Relaxed structures: amorphous Fe60B22Hf18

A learned potential made each cell by melting and quenching, and DFT then relaxed it at 0 K.

A cell of the glass, with its volume free (22 B, 60 Fe and 18 Hf atoms), relaxed in r2SCAN:
100
Lattice="10.6184 0 0 0 10.6184 0 0 0 10.6184" pbc="T T T"
B 4.809 10.07 0.207
Fe 4.247 1.578 0.264
Fe 7.863 8.242 0.716
Fe 8.74 5.815 0.75
Fe 9.621 0.723 0.969
B 6.246 2.26 1.015
B 6.21 9.373 0.983
Hf 2.685 4.026 1.246
Fe 0.389 9.519 1.159
Fe 7.086 4.207 1.334
Fe 3 9.941 1.399
B 4.98 4.975 1.537
Hf 2.012 7.224 1.791
Fe 0.096 5.201 2.037
Fe 5.139 7.838 1.954
Fe 7.931 10.115 2.043
B 0.96 0.554 2.119
Fe 2.747 1.641 2.138
Fe 0.261 2.591 2.055
B 7.408 6.914 2.087
B 8.981 3.902 2.223
Fe 7.96 2.012 2.325
Hf 5.352 0.433 2.502
Fe 5.142 3.213 2.597
Hf 9.666 7.912 2.632
Fe 4.003 5.877 3.036
Fe 6.254 5.724 3.184
Fe 8.596 5.678 3.26
B 1.93 3.196 3.485
Fe 6.824 8.498 3.505
Fe 1.446 9.466 3.481
B 3.161 0.13 3.621
Fe 3.663 8.705 3.603
Hf 9.703 0.371 3.76
B 3.418 4.034 3.815
Fe 1.72 5.226 3.806
Fe 7.314 3.64 3.921
Fe 1.324 1.417 3.994
Fe 3.817 2.002 4.219
Fe 7.195 0.189 4.42
Hf 10.245 3.751 4.389
B 2.735 6.99 4.445
B 5.845 1.891 4.804
Fe 0.34 6.882 4.795
Fe 5.178 4.104 5.011
B 3.453 5.389 5.022
Fe 8.601 8.483 5.121
Fe 4.797 10.256 5.1
Hf 5.177 7.157 5.382
Fe 0.162 9.371 5.408
Fe 2.467 0.424 5.635
B 6.633 9.225 5.605
Hf 8.195 2.143 5.796
Hf 8.109 5.696 5.832
Hf 2.285 3.367 6.013
Fe 0.209 1.607 6.116
Fe 2.159 6.231 6.412
Fe 4.385 1.94 6.508
Hf 2.548 8.703 6.456
Fe 6.379 0.56 6.662
Fe 9.016 10.378 6.794
Fe 0.193 4.999 6.857
B 0.742 10.463 7.046
Fe 4.136 5.069 7.064
B 3.992 0.046 7.156
Fe 7.538 8.437 7.342
Fe 5.285 9.133 7.344
Hf 10.243 7.655 7.433
Hf 6.142 3.365 7.586
Fe 9.297 3.444 7.757
Fe 6.406 6.35 7.824
Fe 2.289 1.072 7.871
B 2.161 4.89 8.018
B 9.126 5.488 8.064
Fe 4.278 7.166 8.284
Fe 10.276 1.191 8.401
B 6.899 10.301 8.417
Fe 7.847 1.553 8.534
Fe 0.994 3.146 8.493
Fe 5.172 0.962 8.767
Fe 3.457 3.272 8.805
B 5.074 5.044 8.86
Fe 0.871 9.587 8.859
Fe 1.97 7.401 9.021
Fe 3.396 9.796 9.139
Fe 8.367 7.008 9.208
Fe 7.612 4.611 9.272
Fe 6.064 8.838 9.561
Hf 8.973 9.751 9.564
Hf 0.376 5.332 9.75
Fe 3.322 5.588 9.847
B 6.682 2.555 9.942
Hf 1.528 1.182 10.428
Fe 10.429 7.687 10.428
Hf 9.2 2.949 10.523
Fe 5.202 3.811 10.482
B 1.85 8.868 10.501
Fe 6.828 0.503 10.617
Hf 6.075 6.39 10.578
Fe 3.819 8.015 10.606

A cell of the glass, with its volume free (22 B, 60 Fe and 18 Hf atoms), relaxed in r2SCAN:
100
Lattice="10.6334 0 0 0 10.6334 0 0 0 10.6334" pbc="T T T"
B 10.369 10.631 0.031
Fe 6.272 0.701 0.249
Fe 7.367 3.446 0.179
Fe 4.917 2.969 0.299
Fe 8.654 7.236 0.296
Hf 2.949 7.006 0.421
Fe 1.676 0.895 0.533
Hf 10.02 2.882 0.499
Hf 5.975 7.556 0.499
B 3.029 2.573 0.586
Fe 0.332 7.158 0.561
B 7.415 5.548 0.77
Fe 1.13 4.948 1.106
Fe 4.097 0.835 1.39
Fe 3.447 4.583 1.355
Fe 0.756 9.341 1.382
Fe 9.422 5.355 1.51
B 5.691 9.728 1.518
Hf 8.386 9.707 1.539
Fe 8.026 1.705 1.816
B 6.101 2.444 1.84
Fe 5.8 4.671 1.88
Fe 3.8 9.02 1.975
Fe 1.672 2.678 2.083
Fe 10.468 0.985 2.175
Fe 7.924 3.908 2.614
B 0.418 6.198 2.582
Fe 9.569 7.684 2.719
Fe 7.401 6.373 2.782
Fe 2.328 0.085 2.939
Fe 6.088 0.546 2.861
Fe 1.666 7.818 3.055
Fe 10.16 3.375 3.202
Hf 3.997 2.757 3.346
Fe 1.673 4.63 3.425
Hf 4.321 6.229 3.549
Fe 0.077 9.794 3.618
B 6.427 4.818 3.844
Hf 6.345 8.617 3.824
B 3.409 8.649 3.874
Fe 6.52 2.541 3.964
Fe 9.587 5.636 3.996
Hf 8.686 0.931 4.217
B 8.868 9.064 4.282
B 8.47 7.399 4.546
Fe 4.357 10.507 4.525
B 0.955 6.124 4.615
Hf 0.992 1.793 4.777
Fe 10.567 7.902 5.177
Fe 7.021 6.174 5.284
B 4.249 8.364 5.283
Fe 1.986 9.65 5.253
B 5.159 1.814 5.383
Fe 5.435 4.107 5.431
Fe 2.488 7.337 5.442
Fe 6.621 0.133 5.456
Hf 8.219 3.919 5.579
Fe 0.176 4.261 5.711
Hf 2.768 4.701 5.866
Fe 3.108 1.223 5.998
Fe 10.185 10.108 5.961
B 5.466 9.126 6.192
Fe 9.398 6.198 6.342
B 0.93 6.391 6.406
B 8.434 0.431 6.591
Fe 6.896 2.082 6.625
Hf 7.917 8.619 6.62
Fe 9.794 1.931 6.992
Hf 4.955 6.774 6.961
Fe 5.046 0.459 7.124
Fe 4.306 2.879 7.058
Fe 1.34 0.213 7.269
Fe 3.453 9.25 7.256
Fe 1.633 2.774 7.398
B 9.545 4.483 7.641
Fe 6.028 4.319 7.69
Fe 0.892 5.018 7.901
Fe 2.391 6.993 7.931
Fe 7.336 0.321 8.256
Fe 9.706 10.178 8.348
Hf 10.363 7.485 8.38
Fe 5.733 8.934 8.385
Fe 8.37 3.057 8.648
B 10.504 3.337 8.587
Hf 7.67 6.085 8.605
Hf 3.445 4.632 8.944
Fe 5.94 2.332 8.952
B 3.914 7.985 8.986
B 5.488 0.227 9.096
Hf 3.312 1.339 9.073
Fe 0.387 1.369 9.13
Fe 7.872 8.93 9.476
Hf 1.704 9.369 9.53
B 1.284 5.874 9.688
Fe 9.934 5.103 9.782
Fe 1.53 3.433 9.961
Fe 8.521 1.033 10.092
Fe 5.723 5.009 10.072
B 9.939 8.964 10.278
Fe 4.386 9.583 10.306

A cell of the glass, with its volume free (22 B, 60 Fe and 18 Hf atoms), relaxed in r2SCAN:
100
Lattice="10.6318 0 0 0 10.6318 0 0 0 10.6318" pbc="T T T"
B 3.049 3.11 0.092
Fe 10.507 8.526 0.086
Hf 6.905 5.857 0.224
Hf 10.097 5.707 0.293
Hf 10.497 0.687 0.371
Fe 4.794 1.624 0.587
Fe 8.381 3.02 0.561
Fe 4.561 4.48 0.569
Fe 2.624 0.878 0.697
Hf 7.242 0.32 0.81
B 1.505 2.594 0.84
Fe 1.745 7.124 0.802
B 3.405 6.052 1.178
Fe 8.522 8.065 1.216
Fe 1.802 4.67 1.263
Fe 3.819 8.104 1.705
Fe 5.974 8.571 1.703
B 5.025 6.419 1.848
B 4.564 10.351 1.785
Fe 6.342 2.953 1.897
Fe 10.494 3.341 1.897
Hf 1.851 9.468 2.148
Fe 3.284 3.219 2.247
Fe 9.795 9.776 2.431
Fe 0.056 7.314 2.487
Fe 8.68 1.54 2.588
B 0.373 5.214 2.625
Fe 7.121 6.809 2.658
Hf 8.353 4.603 2.782
Fe 5.468 4.824 3.118
Fe 6.015 0.989 3.248
Fe 3.593 1.13 3.18
Hf 0.868 1.379 3.161
B 4.977 2.742 3.541
Hf 2.527 6.382 3.687
Hf 7.459 9.501 3.708
Fe 5.28 7.118 3.92
Fe 9.019 7.577 3.955
Hf 4.31 9.459 4.173
Fe 1.215 3.846 4.305
B 7.723 1.408 4.431
Fe 9.519 2.78 4.382
Fe 10.132 5.513 4.44
Fe 0.427 9.243 4.38
Fe 6.703 3.287 4.634
Fe 3.656 3.759 4.652
B 0.357 7.333 4.768
Fe 9.468 0.322 4.88
B 2.302 2.179 4.957
Fe 7.423 6.149 4.963
Fe 2.216 0.11 5.114
B 8.551 4.386 5.259
Fe 5.232 5.453 5.724
B 4.165 7.42 5.721
Fe 6.86 0.153 5.835
Hf 4.514 1.612 5.865
Fe 6.306 8.001 6.032
Fe 0.463 1.683 6.087
B 0.409 10.179 6.287
Fe 8.107 2.319 6.387
Fe 10.236 3.865 6.366
B 7.268 4.538 6.362
Fe 2.975 5.64 6.389
Fe 0.717 6.009 6.377
Hf 1.936 8.275 6.462
Hf 9.251 8.436 6.491
B 4.048 3.825 6.667
Fe 1.993 3.438 6.876
Fe 8.982 5.939 6.859
Fe 9.062 0.297 7.319
Hf 4.592 9.613 7.27
Fe 2.144 0.296 7.436
Fe 5.971 3.555 7.421
B 7.212 9.591 7.383
B 4.54 5.047 7.725
Fe 6.632 6.067 7.767
Fe 4.375 7.102 7.856
B 10.489 2.733 8.044
Hf 6.455 1.059 8.423
Fe 0.251 4.829 8.414
Fe 0.224 9.737 8.445
B 0.259 1.162 8.548
Hf 8.333 4.078 8.635
Fe 0.372 7.247 8.637
Fe 6.382 8.263 8.663
Fe 4.088 3.124 8.793
Fe 3.795 0.799 9.121
Fe 8.654 7.121 9.122
Fe 1.792 2.457 9.242
B 5.244 5.046 9.25
Fe 8.817 1.563 9.267
Hf 2.598 5.417 9.346
Fe 8.411 9.534 9.303
B 1.671 0.44 9.416
Hf 2.565 8.856 9.62
Fe 6.268 3.147 10.05
Fe 10.499 3.215 10.141
Fe 4.636 7.068 10.326
Fe 5.077 9.756 10.368
B 6.959 8.507 10.561

A cell of the glass, with its volume free (22 B, 60 Fe and 18 Hf atoms), relaxed in r2SCAN:
100
Lattice="10.6302 0 0 0 10.6302 0 0 0 10.6302" pbc="T T T"
B 10.377 2.925 0.002
Fe 5.708 4.151 0.025
Fe 7.449 5.857 0.16
Fe 6.341 10.597 0.163
Fe 3.301 5.022 0.306
Fe 0.409 7.127 0.503
Fe 1.577 3.389 0.841
Fe 9.842 4.82 1.212
B 5.432 5.877 1.187
Fe 1.716 9.166 1.258
B 2.743 0.353 1.425
Hf 6.943 2.211 1.452
Hf 6.54 7.999 1.536
Fe 8.476 10.311 1.487
B 10.08 8.768 1.611
Fe 4.49 9.809 1.731
Fe 9.484 2.632 1.77
Fe 1.336 5.531 2.041
Hf 3.443 7.215 1.97
Fe 9.148 6.871 2.209
Fe 7.321 5.123 2.342
Hf 0.273 0.445 2.421
Fe 4.452 1.228 2.527
Hf 4.514 3.961 2.521
Fe 2.361 2.051 2.683
B 0.612 3.289 2.767
Fe 6.488 10.327 2.875
Fe 0.749 7.957 3.092
B 4.972 8.68 3.307
Fe 2.687 9.881 3.443
Fe 5.563 6.449 3.548
Fe 8.402 1.12 3.71
B 9.872 2.567 3.749
Fe 2.282 4.247 3.83
Hf 8.81 8.994 3.889
Fe 6.029 1.871 3.96
Fe 7.853 3.45 3.978
B 3.732 5.749 3.986
Hf 10.056 5.068 4.066
Fe 7.833 6.482 4.458
B 1.564 0.836 4.6
Fe 1.891 6.351 4.591
B 10.304 1.136 4.741
Fe 0.952 2.72 4.726
B 7.025 0.009 4.849
Fe 3.809 7.833 4.775
Fe 6.351 8.459 4.808
Fe 0.425 9.836 4.772
Fe 4.911 10.373 4.806
Fe 5.825 4.347 4.866
B 1.795 8.375 4.948
Hf 3.548 2.153 5.25
Fe 10.522 7.37 5.477
Fe 9.407 2.813 5.843
Fe 2.708 10.051 5.929
Fe 8.842 0.267 5.951
Fe 7.758 4.729 6.23
Hf 6.648 2.038 6.394
Hf 3.872 5.437 6.383
B 9.896 9.198 6.379
B 9.35 6.039 6.462
Fe 6.178 6.653 6.482
Fe 8.238 7.982 6.538
B 0.959 8.962 6.495
B 4.62 0.513 6.728
Hf 0.96 4.579 6.73
Fe 2.171 7.384 6.832
Fe 6.811 9.949 6.86
Hf 0.675 0.957 6.958
Hf 4.501 8.662 7.239
Fe 5.817 4.362 7.687
Fe 4.324 2.581 7.825
Fe 8.872 1.91 8.007
Fe 3.1 0.605 8.096
Fe 9.223 4.622 8.133
Fe 9.188 9.961 8.238
B 2.251 2.422 8.328
Hf 10.429 7.42 8.288
Fe 1.828 9.338 8.272
Fe 7.793 6.498 8.406
Fe 5.41 0.404 8.617
Fe 0.3 3.003 8.743
Fe 2.834 4.385 8.752
B 7.423 0.331 8.87
Fe 6.793 8.725 8.966
B 7.044 4.631 9.129
Fe 2.422 6.834 9.165
Fe 6.687 2.385 9.254
Hf 5.136 6.405 9.383
Fe 0.656 5.029 9.859
B 9.401 5.943 10.01
B 1.426 8.531 10.01
Hf 1.257 0.865 10.105
Hf 3.772 9.428 10.09
B 8.198 9.872 10.095
Fe 9.011 1.2 10.243
Fe 8.498 3.7 10.24
Fe 10.276 9.566 10.373
Hf 4.033 2.029 10.53
Fe 8.686 7.89 10.473
